Relaxed surfaces of Ag3Sn (Pmmn)

Miller indices refer to the conventional cell with roughly a = 4.8 Å, b = 6.0 Å, c = 5.2 Å. A slab's termination, or an adsorbate's site, needn't be the most stable one. Unless it was free, the lattice is the bulk crystal's, which may come from another functional.

A (001) slab (12 Ag and 4 Sn atoms), relaxed in r2SCAN:
16
Lattice="4.8015 0 0 0 6.0046 0 0 0 23.0854" pbc="T T F"
Sn 1.2 1.501 7.25
Ag 1.2 4.503 7.46
Ag 3.601 0.044 8.047
Ag 3.601 2.958 8.047
Ag 1.2 0.049 9.861
Ag 1.2 2.953 9.861
Sn 3.601 4.503 10.548
Ag 3.601 1.501 10.671
Ag 1.2 4.503 12.414
Sn 1.2 1.501 12.537
Ag 3.601 3.051 13.224
Ag 3.601 5.956 13.224
Ag 1.2 3.047 15.039
Ag 1.2 5.96 15.039
Ag 3.601 1.501 15.626
Sn 3.601 4.503 15.835

A (001) slab with H added as an adsorbate (24 Ag, 1 H and 8 Sn atoms), relaxed in r2SCAN with the first 20 atoms held:
33
Lattice="4.8015 6.0046 0 -4.8015 6.0046 0 0 0 23.0854" pbc="T T F"
Sn 1.2 1.501 6
Sn 1.2 7.506 6
Ag -3.601 4.503 6.21
Ag 1.2 4.503 6.21
Ag -1.2 2.958 6.797
Ag -1.2 6.049 6.797
Ag 3.601 6.049 6.797
Ag -1.2 8.963 6.797
Ag 1.2 2.953 8.611
Ag -3.601 6.054 8.611
Ag 1.2 6.054 8.611
Ag 1.2 8.958 8.611
Sn -1.2 4.503 9.298
Sn 3.601 4.503 9.298
Ag -1.2 1.501 9.421
Ag -1.2 7.506 9.421
Ag -3.601 4.503 11.164
Ag 1.2 4.503 11.164
Sn 1.2 1.501 11.287
Sn 1.2 7.506 11.287
Ag -1.208 5.964 11.947
Ag -1.208 9.048 11.947
Ag -1.195 3.04 11.958
Ag 3.606 5.967 11.958
Ag 1.148 5.971 13.81
Ag 1.148 9.041 13.81
Ag 1.169 3.066 13.863
Ag -3.633 5.941 13.863
Ag -1.23 7.506 14.417
Ag 3.54 7.506 14.384
Sn -1.225 4.473 14.517
Sn 3.577 4.534 14.517
H -3.134 7.506 14.806

A (001) slab with H added as an adsorbate (24 Ag, 1 H and 8 Sn atoms), relaxed in r2SCAN with the first 20 atoms held:
33
Lattice="4.8015 6.0046 0 -4.8015 6.0046 0 0 0 23.0854" pbc="T T F"
Sn 1.2 1.501 6
Sn 1.2 7.506 6
Ag -3.601 4.503 6.21
Ag 1.2 4.503 6.21
Ag -1.2 2.958 6.797
Ag -1.2 6.049 6.797
Ag 3.601 6.049 6.797
Ag -1.2 8.963 6.797
Ag 1.2 2.953 8.611
Ag -3.601 6.054 8.611
Ag 1.2 6.054 8.611
Ag 1.2 8.958 8.611
Sn -1.2 4.503 9.298
Sn 3.601 4.503 9.298
Ag -1.2 1.501 9.421
Ag -1.2 7.506 9.421
Ag -3.601 4.503 11.164
Ag 1.2 4.503 11.164
Sn 1.2 1.501 11.287
Sn 1.2 7.506 11.287
Ag -1.203 3.04 11.957
Ag -1.198 5.964 11.957
Ag 3.599 5.964 11.957
Ag -1.198 9.044 11.957
Ag 1.2 3.003 13.827
Ag 1.2 5.896 13.837
Ag -3.601 6.001 13.826
Ag 1.2 9.113 13.838
Ag -1.157 7.504 14.401
Ag 3.558 7.504 14.401
Sn -1.2 4.502 14.525
Sn -1.2 10.506 14.525
H 1.2 7.505 14.759

A (001) slab with H added as an adsorbate (24 Ag, 1 H and 8 Sn atoms), relaxed in r2SCAN with the first 20 atoms held:
33
Lattice="4.8015 6.0046 0 -4.8015 6.0046 0 0 0 23.0854" pbc="T T F"
Sn 1.2 1.501 6
Sn 1.2 7.506 6
Ag -3.601 4.503 6.21
Ag 1.2 4.503 6.21
Ag -1.2 2.958 6.797
Ag -1.2 6.049 6.797
Ag 3.601 6.049 6.797
Ag -1.2 8.963 6.797
Ag 1.2 2.953 8.611
Ag -3.601 6.054 8.611
Ag 1.2 6.054 8.611
Ag 1.2 8.958 8.611
Sn -1.2 4.503 9.298
Sn 3.601 4.503 9.298
Ag -1.2 1.501 9.421
Ag -1.2 7.506 9.421
Ag -3.601 4.503 11.164
Ag 1.2 4.503 11.164
Sn 1.2 1.501 11.287
Sn 1.2 7.506 11.287
Ag -1.2 3.046 11.975
Ag -1.2 5.961 11.975
Ag 3.601 5.953 11.985
Ag -1.2 9.059 11.985
Ag 1.227 3.06 13.818
Ag -3.628 5.947 13.818
Ag 1.227 5.947 13.818
Ag 1.174 9.065 13.818
Ag -1.2 7.511 14.375
Ag 3.601 7.501 14.375
Sn -1.2 4.503 14.551
Sn 3.601 4.503 14.783
H 3.601 4.503 16.521

A (001) slab with S added as an adsorbate (24 Ag, 1 S and 8 Sn atoms), relaxed in r2SCAN with the first 20 atoms held:
33
Lattice="4.8015 6.0046 0 -4.8015 6.0046 0 0 0 23.0854" pbc="T T F"
Sn 1.2 1.501 6
Sn 1.2 7.506 6
Ag -3.601 4.503 6.21
Ag 1.2 4.503 6.21
Ag -1.2 2.958 6.797
Ag -1.2 6.049 6.797
Ag 3.601 6.049 6.797
Ag -1.2 8.963 6.797
Ag 1.2 2.953 8.611
Ag -3.601 6.054 8.611
Ag 1.2 6.054 8.611
Ag 1.2 8.958 8.611
Sn -1.2 4.503 9.298
Sn 3.601 4.503 9.298
Ag -1.2 1.501 9.421
Ag -1.2 7.506 9.421
Ag -3.601 4.503 11.164
Ag 1.2 4.503 11.164
Sn 1.2 1.501 11.287
Sn 1.2 7.506 11.287
Ag -1.191 3.051 11.927
Ag 3.59 5.959 11.996
Ag -1.208 9.029 12.003
Ag -1.182 5.969 12.098
Ag 1.201 3.098 13.748
Ag 1.149 9.06 13.749
Ag -3.544 5.957 13.786
Ag 1.275 6.075 13.82
Ag -1.074 1.496 14.415
Sn -1.316 4.337 14.618
Sn 3.655 4.579 14.628
Ag -1.288 7.727 14.563
S -0.145 6.019 15.959

A (001) slab with S added as an adsorbate (24 Ag, 1 S and 8 Sn atoms), relaxed in r2SCAN with the first 20 atoms held:
33
Lattice="4.8015 6.0046 0 -4.8015 6.0046 0 0 0 23.0854" pbc="T T F"
Sn 1.2 1.501 6
Sn 1.2 7.506 6
Ag -3.601 4.503 6.21
Ag 1.2 4.503 6.21
Ag -1.2 2.958 6.797
Ag -1.2 6.049 6.797
Ag 3.601 6.049 6.797
Ag -1.2 8.963 6.797
Ag 1.2 2.953 8.611
Ag -3.601 6.054 8.611
Ag 1.2 6.054 8.611
Ag 1.2 8.958 8.611
Sn -1.2 4.503 9.298
Sn 3.601 4.503 9.298
Ag -1.2 1.501 9.421
Ag -1.2 7.506 9.421
Ag -3.601 4.503 11.164
Ag 1.2 4.503 11.164
Sn 1.2 1.501 11.287
Sn 1.2 7.506 11.287
Ag -1.22 3.033 12.001
Ag -1.18 5.973 12.001
Ag 3.581 5.973 12.001
Ag -1.18 9.038 12.001
Ag 1.2 3.195 13.701
Ag -3.601 5.812 13.701
Ag 1.2 6.057 13.875
Ag 1.2 8.954 13.875
Ag -1.163 1.501 14.509
Ag -1.237 7.506 14.509
Sn -1.2 4.503 14.589
Sn 3.601 4.503 14.589
S 1.2 1.501 15.579

A (021) slab (24 Ag and 8 Sn atoms), relaxed in r2SCAN+rVV10:
32
Lattice="4.7812 0 0 0 11.9208 0 0 0 23.0686" pbc="T T F"
Sn 3.586 5.997 7.216
Ag 3.586 2.993 7.446
Ag 3.586 8.912 7.441
Ag 3.586 11.889 7.4
Sn 1.195 1.503 7.802
Ag 1.195 4.497 7.945
Ag 1.195 7.442 8.059
Ag 1.195 10.415 8.059
Ag 3.586 4.508 9.827
Ag 3.586 1.485 9.896
Ag 3.586 7.393 9.935
Sn 3.586 10.376 9.898
Ag 1.195 2.946 10.448
Ag 1.195 0.083 10.59
Ag 1.195 8.902 10.622
Sn 1.195 5.929 10.672
Ag 3.586 0.008 12.447
Sn 3.586 2.981 12.396
Ag 3.586 8.827 12.479
Ag 3.586 5.964 12.621
Ag 1.195 1.517 13.133
Ag 1.195 4.402 13.242
Ag 1.195 7.425 13.172
Sn 1.195 10.455 13.171
Ag 3.586 1.468 15.01
Ag 3.586 10.416 15.01
Ag 3.586 4.413 15.124
Sn 3.586 7.408 15.267
Ag 1.195 5.917 15.622
Ag 1.195 11.919 15.628
Ag 1.195 8.942 15.669
Sn 1.195 2.913 15.853

A (121) slab (30 Ag and 10 Sn atoms), relaxed in r2SCAN+rVV10:
40
Lattice="7.0295 0 0 -0.5255 9.221 0 0 0 23.9069" pbc="T T F"
Sn 6.317 3.201 7.112
Ag 1.142 0.951 7.328
Ag 4.453 5.529 7.278
Sn -0.368 7.368 7.356
Ag 2.528 7.759 7.373
Ag 3.468 2.826 7.618
Ag 1.543 5.082 7.585
Ag 5.362 0.498 7.655
Sn 3.109 0.571 9.424
Ag 1.161 2.922 9.435
Ag 6.37 5.184 9.475
Ag 4.48 7.489 9.468
Ag 0.187 0.109 9.884
Ag 5.402 2.474 9.887
Sn 3.418 4.783 9.881
Ag 1.515 7.065 9.951
Ag 4.94 0.219 11.713
Ag 3.119 2.492 11.713
Ag 1.165 4.819 11.751
Sn 6.293 7.111 11.769
Sn 0.211 2.11 12.138
Ag 5.339 4.402 12.156
Ag 3.384 6.729 12.194
Ag 1.564 9.003 12.194
Ag 4.989 2.156 13.956
Sn 3.086 4.438 14.026
Ag 1.102 6.747 14.02
Ag 6.317 9.112 14.023
Ag 2.024 1.732 14.439
Ag 0.134 4.037 14.432
Ag 5.343 6.299 14.471
Sn 3.395 8.65 14.483
Ag 4.961 4.139 16.322
Ag 3.036 6.395 16.289
Ag 1.142 8.723 16.252
Ag 3.976 1.462 16.534
Sn 6.872 1.853 16.551
Ag 2.051 3.692 16.629
Ag 5.362 8.27 16.578
Sn 0.187 6.02 16.795

A (001) slab (18 Ag and 6 Sn atoms), relaxed in r2SCAN+rVV10:
24
Lattice="4.7812 0 0 0 5.9908 0 0 0 28.1141" pbc="T T F"
Sn 1.195 1.498 7.207
Ag 1.195 4.493 7.405
Ag 3.586 0.036 8.039
Ag 3.586 2.959 8.039
Ag 1.195 0.035 9.805
Ag 1.195 2.961 9.805
Ag 3.586 1.498 10.596
Sn 3.586 4.493 10.565
Sn 1.195 1.498 12.433
Ag 1.195 4.493 12.382
Ag 3.586 0 13.181
Ag 3.586 2.995 13.181
Ag 1.195 0 14.933
Ag 1.195 2.996 14.933
Ag 3.586 1.498 15.732
Sn 3.586 4.493 15.681
Sn 1.195 1.498 17.549
Ag 1.195 4.493 17.518
Ag 3.586 3.03 18.309
Ag 3.586 5.956 18.309
Ag 1.195 3.031 20.075
Ag 1.195 5.955 20.075
Ag 3.586 1.498 20.709
Sn 3.586 4.493 20.907

A (100) slab (18 Ag and 6 Sn atoms), relaxed in r2SCAN+rVV10:
24
Lattice="5.153 0 0 0 5.9908 0 0 0 26.353" pbc="T T F"
Sn 4.273 1.498 7.039
Ag 1.718 0.017 7.187
Ag 1.718 2.979 7.187
Ag 4.25 4.493 7.188
Sn 0.895 4.493 9.539
Ag 3.437 0.045 9.57
Ag 0.838 1.498 9.573
Ag 3.437 2.951 9.57
Ag 4.247 4.493 11.938
Ag 1.736 0.006 11.958
Sn 4.294 1.498 12.033
Ag 1.736 2.99 11.958
Sn 0.859 4.493 14.32
Ag 0.906 1.498 14.415
Ag 3.417 3.001 14.395
Ag 3.417 5.985 14.395
Sn 4.258 1.498 16.814
Ag 1.716 3.04 16.783
Ag 4.315 4.493 16.78
Ag 1.716 5.946 16.783
Ag 0.903 1.498 19.165
Ag 3.435 3.012 19.166
Ag 3.435 5.974 19.166
Sn 0.88 4.493 19.314

A (311) slab (42 Ag and 14 Sn atoms), relaxed in r2SCAN+rVV10:
56
Lattice="7.9021 0 0 2.1788 12.6577 0 0 0 25.9485" pbc="T T F"
Sn 5.167 2.554 7.71
Ag 7.846 3.451 7.664
Ag 2.343 1.808 8.136
Ag 7.428 0.811 8.385
Ag 6.725 12.654 8.755
Ag 7.308 5.926 8.995
Sn 3.938 11.763 8.96
Ag 4.632 5.032 9.197
Sn 1.886 4.4 9.394
Ag 8.977 10.911 9.407
Ag 6.163 10.044 9.698
Ag 3.325 9.168 10.022
Ag 6.731 3.36 10.199
Sn 8.402 8.264 10.259
Ag 3.937 2.446 10.452
Ag 1.127 1.658 10.724
Ag 5.539 7.357 10.71
Ag 2.821 6.534 11.026
Sn 6.17 0.707 11.062
Ag 5.504 12.486 11.445
Ag 7.942 5.479 11.672
Ag 2.75 11.621 11.739
Sn 5.02 4.721 12.093
Ag 7.827 10.695 12.075
Ag 2.242 3.737 12.35
Sn 4.985 9.725 12.373
Ag 2.165 8.883 12.687
Ag 7.344 2.872 12.94
Ag 7.279 7.975 13.009
Ag 4.556 1.963 13.262
Sn 1.735 1.121 13.576
Ag 4.478 7.11 13.598
Ag 6.796 0.151 13.873
Sn 1.7 6.125 13.856
Ag 6.149 11.883 14.21
Ag 6.68 5.368 14.276
Ag 3.395 11.018 14.503
Ag 3.899 4.312 14.922
Sn 8.453 10.14 14.886
Ag 1.182 3.49 15.239
Ag 5.593 9.188 15.224
Ag 2.784 8.401 15.496
Sn 6.221 2.582 15.69
Ag 7.892 7.486 15.749
Ag 3.396 1.679 15.926
Ag 0.558 0.802 16.251
Ag 7.824 12.594 16.541
Sn 4.834 6.446 16.554
Ag 2.089 5.814 16.751
Ag 7.315 4.92 16.954
Sn 4.962 11.742 16.989
Ag 2.174 10.851 17.194
Ag 7.194 10.035 17.563
Ag 4.377 9.038 17.813
Sn 1.554 8.292 18.238
Ag 6.777 7.395 18.284

A (103) slab (42 Ag and 14 Sn atoms), relaxed in r2SCAN+rVV10:
56
Lattice="5.9908 0 0 0 15.2411 0 0 0 24.8817" pbc="T T F"
Sn 4.493 13.263 7.218
Ag 3.05 10.785 7.358
Ag 5.936 10.785 7.358
Ag 1.498 13.219 7.436
Sn 1.498 5.451 7.88
Ag 4.493 5.41 8.018
Ag 3.018 7.909 8.04
Ag 5.968 7.909 8.04
Sn 4.493 2.553 8.618
Ag 3.023 0.037 8.741
Ag 5.963 0.037 8.741
Ag 1.498 2.544 8.806
Sn 1.498 9.864 9.564
Ag 4.493 9.896 9.633
Ag 3.027 12.473 9.755
Ag 5.96 12.473 9.755
Ag 0.007 4.513 10.361
Ag 2.988 4.513 10.361
Ag 1.498 6.993 10.493
Sn 4.493 7.048 10.484
Ag 3.028 1.712 11.139
Ag 5.958 1.712 11.139
Sn 1.498 14.469 11.173
Ag 4.493 14.449 11.259
Ag 0.014 9.05 12.02
Ag 2.981 9.05 12.02
Ag 1.498 11.588 12.156
Sn 4.493 11.563 12.152
Sn 1.498 3.678 12.73
Ag 4.493 3.653 12.725
Ag 3.01 6.191 12.862
Ag 5.976 6.191 12.862
Ag 1.498 0.792 13.623
Sn 4.493 0.772 13.709
Ag 0.033 13.53 13.743
Ag 2.963 13.53 13.743
Sn 1.498 8.193 14.398
Ag 4.493 8.248 14.389
Ag 3.003 10.729 14.52
Ag 5.984 10.729 14.52
Ag 0.031 2.769 15.126
Ag 2.964 2.769 15.126
Ag 1.498 5.345 15.248
Sn 4.493 5.377 15.318
Ag 4.493 12.697 16.075
Ag 0.028 15.204 16.14
Ag 2.968 15.204 16.14
Sn 1.498 12.688 16.264
Ag 0.023 7.332 16.841
Ag 2.972 7.332 16.841
Ag 1.498 9.831 16.864
Sn 4.493 9.79 17.002
Ag 4.493 2.022 17.446
Ag 0.054 4.456 17.523
Ag 2.941 4.456 17.523
Sn 1.498 1.979 17.663

A (221) slab (36 Ag and 12 Sn atoms), relaxed in r2SCAN+rVV10:
48
Lattice="7.6648 0 0 -2.9824 10.9626 0 0 0 24.3686" pbc="T T F"
Sn 1.137 2.768 7.304
Ag 2.298 5.451 7.43
Ag -0.008 0.076 7.471
Ag 3.388 8.169 7.499
Sn 1.898 10.523 8.186
Ag -0.368 4.969 8.402
Ag 0.81 7.671 8.427
Ag 6.204 2.262 8.46
Sn -1.816 8.795 8.796
Ag 2.368 0.687 8.872
Ag 3.495 3.305 8.931
Ag 4.674 6.109 8.942
Sn 1.991 5.621 10.248
Ag 7.267 0.165 10.252
Ag 0.833 2.84 10.265
Ag 3.166 8.426 10.288
Ag 0.481 9.51 10.623
Ag 4.626 1.256 10.672
Sn 5.742 4.014 10.663
Ag -0.715 6.771 10.669
Ag -2.133 8.989 11.818
Sn 1.995 0.762 11.855
Ag 3.178 3.483 11.927
Ag 4.331 6.335 11.889
Ag 1.505 7.479 12.442
Ag 0.351 4.628 12.479
Sn 2.687 10.201 12.513
Ag 6.815 1.973 12.551
Ag 4.202 1.453 13.745
Ag 5.397 4.192 13.7
Sn -1.059 6.948 13.705
Ag 0.056 9.706 13.697
Ag 1.516 2.537 14.081
Sn 2.692 5.341 14.12
Ag 3.849 8.122 14.104
Ag -2.584 10.798 14.116
Ag 0.009 4.854 15.426
Ag 1.187 7.657 15.437
Ag 2.314 10.276 15.497
Sn 6.498 2.167 15.572
Ag 3.872 3.292 15.942
Ag -1.521 8.7 15.908
Ag 5.05 5.993 15.967
Sn 2.784 0.439 16.183
Ag 1.295 2.794 16.869
Ag 2.385 5.511 16.939
Ag 4.691 10.887 16.898
Sn 3.546 8.195 17.065

A (301) slab (42 Ag and 14 Sn atoms), relaxed in r2SCAN+rVV10:
56
Lattice="5.9908 0 0 0 16.1816 0 0 0 26.3172" pbc="T T F"
Ag 3.009 2.592 7.553
Ag 5.977 2.592 7.553
Sn 1.498 0.206 7.92
Ag 4.493 0.225 8.076
Ag 0.01 14.065 8.789
Ag 2.986 14.065 8.789
Sn 4.493 4.483 9.085
Ag 1.498 4.218 9.338
Sn 1.498 11.642 9.343
Ag 4.493 11.717 9.443
Ag 2.999 9.272 10.13
Ag 5.987 9.272 10.13
Ag 3.016 1.827 10.224
Ag 5.971 1.827 10.224
Sn 1.498 6.855 10.689
Ag 4.493 6.861 10.763
Sn 4.493 15.54 10.873
Ag 1.498 15.644 10.858
Ag 0.046 13.191 11.569
Ag 2.95 13.191 11.569
Ag 3.049 4.275 11.709
Ag 5.937 4.275 11.709
Sn 4.493 10.721 12.193
Ag 1.498 10.769 12.253
Sn 1.498 1.895 12.691
Ag 4.493 1.866 12.768
Ag 0.009 8.315 12.907
Ag 2.986 8.315 12.907
Ag 3.005 15.615 13.41
Ag 5.982 15.615 13.41
Ag 1.498 5.882 13.549
Sn 4.493 5.853 13.626
Sn 1.498 13.209 14.125
Ag 4.493 13.161 14.064
Ag 0.054 3.474 14.608
Ag 2.942 3.474 14.608
Ag 3.041 10.739 14.748
Ag 5.945 10.739 14.748
Sn 1.498 8.389 15.444
Ag 4.493 8.286 15.459
Ag 1.498 0.887 15.554
Sn 4.493 0.893 15.628
Ag 0.02 5.921 16.093
Ag 2.975 5.921 16.093
Ag 0.004 14.658 16.187
Ag 2.992 14.658 16.187
Ag 1.498 12.213 16.874
Ag 4.493 3.53 16.979
Sn 4.493 12.288 16.974
Sn 1.498 3.265 17.232
Ag 3.005 9.865 17.528
Ag 5.981 9.865 17.528
Ag 1.498 7.524 18.242
Sn 4.493 7.543 18.397
Ag 0.013 5.157 18.764
Ag 2.982 5.157 18.764

A (102) slab (30 Ag and 10 Sn atoms), relaxed in r2SCAN+rVV10:
40
Lattice="5.9908 0 0 0 10.8625 0 0 0 23.9144" pbc="T T F"
Sn 1.498 10.282 7.143
Ag 4.493 10.228 7.269
Ag 3.031 4.839 7.365
Ag 5.956 4.839 7.365
Sn 4.493 7.32 7.43
Ag 3.018 1.847 7.635
Ag 5.968 1.847 7.635
Ag 1.498 7.296 7.685
Sn 1.498 3.552 9.403
Ag 4.493 3.577 9.472
Ag 3 8.98 9.48
Ag 5.986 8.98 9.48
Ag 1.498 0.557 9.922
Sn 4.493 0.625 9.929
Ag 3.02 6.126 9.924
Ag 5.966 6.126 9.924
Ag 0.012 2.345 11.737
Ag 2.983 2.345 11.737
Sn 1.498 7.816 11.752
Ag 4.493 7.818 11.752
Ag 1.498 4.808 12.162
Sn 4.493 4.811 12.162
Ag 3.007 10.282 12.177
Ag 5.979 10.282 12.177
Sn 1.498 1.14 13.986
Ag 4.493 1.207 13.992
Ag 0.024 6.501 13.99
Ag 2.971 6.501 13.99
Ag 0.005 3.647 14.434
Ag 2.991 3.647 14.434
Ag 1.498 9.05 14.442
Sn 4.493 9.074 14.511
Ag 4.493 5.331 16.23
Ag 0.022 10.779 16.279
Ag 2.973 10.779 16.279
Sn 1.498 5.306 16.484
Ag 0.035 7.788 16.549
Ag 2.96 7.788 16.549
Ag 1.498 2.399 16.645
Sn 4.493 2.345 16.772

A (201) slab (30 Ag and 10 Sn atoms), relaxed in r2SCAN+rVV10:
40
Lattice="5.9908 0 0 0 11.3611 0 0 0 25.9521" pbc="T T F"
Ag 3.002 2.362 7.543
Ag 5.985 2.362 7.543
Sn 1.498 0.037 8.211
Ag 4.493 0.093 8.36
Sn 4.493 4.41 8.824
Ag 1.498 4.185 9.121
Ag 3.003 9.209 9.334
Ag 5.983 9.209 9.334
Sn 1.498 6.926 10.197
Ag 3.014 1.94 10.297
Ag 5.972 1.94 10.297
Ag 4.493 6.936 10.264
Ag 1.498 11.023 11.218
Sn 4.493 10.954 11.246
Ag 3.047 4.564 11.474
Ag 5.939 4.564 11.474
Ag 0.017 8.685 12.212
Ag 2.978 8.685 12.212
Sn 1.498 2.35 12.73
Ag 4.493 2.337 12.808
Ag 1.498 6.362 13.144
Sn 4.493 6.348 13.222
Ag 3.013 0.014 13.74
Ag 5.973 0.014 13.74
Ag 0.052 4.135 14.479
Ag 2.944 4.135 14.479
Ag 4.493 9.037 14.734
Sn 1.498 9.106 14.706
Ag 1.498 1.763 15.688
Ag 0.018 6.759 15.655
Ag 2.977 6.759 15.655
Sn 4.493 1.773 15.756
Ag 0.007 10.851 16.618
Ag 2.988 10.851 16.618
Ag 4.493 4.514 16.831
Sn 1.498 4.288 17.128
Ag 1.498 8.606 17.592
Sn 4.493 8.662 17.741
Ag 0.006 6.337 18.409
Ag 2.989 6.337 18.409

A (211) slab (30 Ag and 10 Sn atoms), relaxed in r2SCAN+rVV10:
40
Lattice="7.9021 0 0 -1.1815 9.1601 0 0 0 25.2603" pbc="T T F"
Ag -0.08 3.056 7.676
Sn 5.141 2.239 7.794
Ag 2.329 1.53 8.314
Ag -0.599 5.692 8.624
Ag 7.383 0.556 8.757
Ag 4.622 4.86 8.95
Sn 1.877 4.265 9.215
Ag 3.368 9 9.178
Sn 0.563 8.162 9.535
Ag 6.692 3.344 10.209
Ag 5.561 7.321 10.176
Ag 3.914 2.474 10.547
Ag 2.823 6.594 10.567
Ag 1.106 1.782 10.914
Ag 0.018 5.675 11.343
Sn 6.154 0.827 11.433
Ag 3.341 0.004 11.884
Sn 5.012 4.984 11.881
Ag 2.224 4.071 12.222
Ag -0.622 8.396 12.275
Ag 7.342 3.26 12.985
Ag 4.496 7.584 13.038
Ag 4.561 2.491 13.376
Sn 1.709 6.672 13.379
Sn 1.749 1.668 13.827
Ag 6.703 5.981 13.917
Ag 6.797 0.713 14.346
Ag 3.989 0.021 14.714
Ag 3.897 5.062 14.694
Ag 1.159 4.334 15.084
Ag 0.029 8.312 15.051
Sn 6.157 3.493 15.725
Sn 4.844 7.391 16.045
Ag 3.353 2.655 16.082
Ag 2.099 6.796 16.31
Ag 0.519 1.94 16.504
Ag -0.582 5.964 16.636
Ag 5.573 0.966 16.946
Sn 2.761 0.256 17.466
Ag -1.101 8.6 17.584

A (111) slab (24 Ag and 8 Sn atoms), relaxed in r2SCAN+rVV10:
32
Lattice="7.0295 0 0 3.252 6.9408 0 0 0 25.9744" pbc="T T F"
Ag 8.574 5.852 7.509
Ag 6.324 4.113 7.707
Sn 3.468 3.753 7.869
Ag 1.176 2.043 8.242
Ag 5.373 1.619 8.634
Sn 6.251 6.863 8.697
Ag 3.514 6.411 9.365
Ag 8.255 4.441 9.869
Ag 5.321 4.281 10.32
Ag 3.177 2.331 10.48
Sn 7.149 2.021 10.979
Ag 4.919 0.117 11.094
Ag 5.367 6.834 11.668
Sn 3.091 4.909 12.017
Ag 7.17 4.661 12.523
Ag 4.959 2.711 12.782
Ag 2.07 2.46 13.192
Ag 6.889 0.51 13.452
Sn 3.938 0.262 13.957
Ag 4.915 5.277 14.306
Ag 9.14 5.054 14.881
Sn 6.91 3.15 14.996
Ag 3.852 2.839 15.495
Ag 1.709 0.89 15.655
Ag 5.804 0.73 16.105
Ag 6.768 5.701 16.609
Ag 8.686 3.552 17.341
Sn 4.031 5.249 17.277
Ag 5.854 3.128 17.733
Sn 3.561 1.418 18.105
Ag 0.705 1.058 18.268
Ag 8.737 6.26 18.466
